Relaxed structures: ZrSSe on Mo0.75W0.25Te2

In the stack, the two sheets are strained by up to about 3% to share a cell.

The stack (Mo12S13Se13Te32W4Zr13), relaxed in r2SCAN+rVV10:
87
Lattice="13.8248 0 0 -6.9124 11.9726 0 0 0 24.2446" pbc="T T F"
Te -0.003 1.994 6.968
Te 3.459 1.995 6.967
Te 6.91 1.995 6.967
Te 10.372 1.994 6.968
Te -1.729 4.988 6.964
Te 1.728 4.991 6.966
Te 5.185 4.988 6.965
Te 8.64 4.992 6.967
Te -3.46 7.98 6.965
Te 0.003 7.979 6.963
Te 3.454 7.979 6.966
Te 6.915 7.98 6.967
Te -5.185 10.976 6.965
Te -1.728 10.98 6.964
Te 1.73 10.975 6.963
Te 5.185 10.978 6.968
Mo 0.003 -0.001 8.801
Mo 3.455 0.001 8.796
Mo 6.919 0 8.794
Mo -1.729 2.996 8.8
W 1.729 2.992 8.799
Mo 5.186 2.997 8.799
W 8.642 2.995 8.799
Mo -3.456 5.986 8.795
Mo -0.004 5.982 8.794
Mo 3.459 5.982 8.798
Mo 6.908 5.986 8.799
Mo -5.186 8.985 8.796
W -1.728 8.98 8.789
Mo 1.729 8.98 8.793
W 5.183 8.978 8.799
Mo 3.455 11.971 8.799
Te -0.003 1.995 10.635
Te 3.463 1.995 10.632
Te 6.914 1.992 10.631
Te 10.37 1.993 10.634
Te -1.734 4.992 10.629
Te 1.724 4.99 10.629
Te 5.184 4.988 10.638
Te 8.639 4.996 10.633
Te -3.459 7.987 10.621
Te 0 7.978 10.615
Te 3.451 7.974 10.628
Te 6.915 7.982 10.633
Te -5.18 10.979 10.632
Te -1.722 10.979 10.619
Te 1.73 10.968 10.626
Te 5.185 10.975 10.634
Se 12.008 0.785 14.275
Se 1.903 1.704 14.277
Se 5.623 2.628 14.277
Se 9.35 3.545 14.275
Se -0.748 4.466 14.281
Se 2.973 5.392 14.278
Se 6.692 6.308 14.276
Se -3.411 7.224 14.286
Se 0.313 8.154 14.292
Se 4.034 9.077 14.278
Se 7.751 9.99 14.278
Se -2.355 10.913 14.288
Se 1.37 11.841 14.283
Zr 0.308 0.17 15.86
Zr 4.033 1.092 15.861
Zr 7.756 2.013 15.86
Zr 11.475 2.932 15.858
Zr 1.372 3.852 15.86
Zr 5.095 4.775 15.861
Zr 8.817 5.695 15.861
Zr -1.288 6.617 15.862
Zr 2.436 7.535 15.86
Zr 6.159 8.458 15.86
Zr -3.944 9.381 15.861
Zr -0.219 10.302 15.863
Zr 3.501 11.221 15.857
S 6.158 0.481 17.2
S 9.882 1.399 17.199
S -0.224 2.317 17.2
S 3.501 3.24 17.2
S 7.222 4.16 17.2
S -2.879 5.079 17.2
S 0.844 6.001 17.2
S 4.565 6.924 17.2
S 8.286 7.842 17.2
S -1.817 8.765 17.2
S 1.905 9.69 17.2
S 5.625 10.609 17.2
S -4.478 11.528 17.2
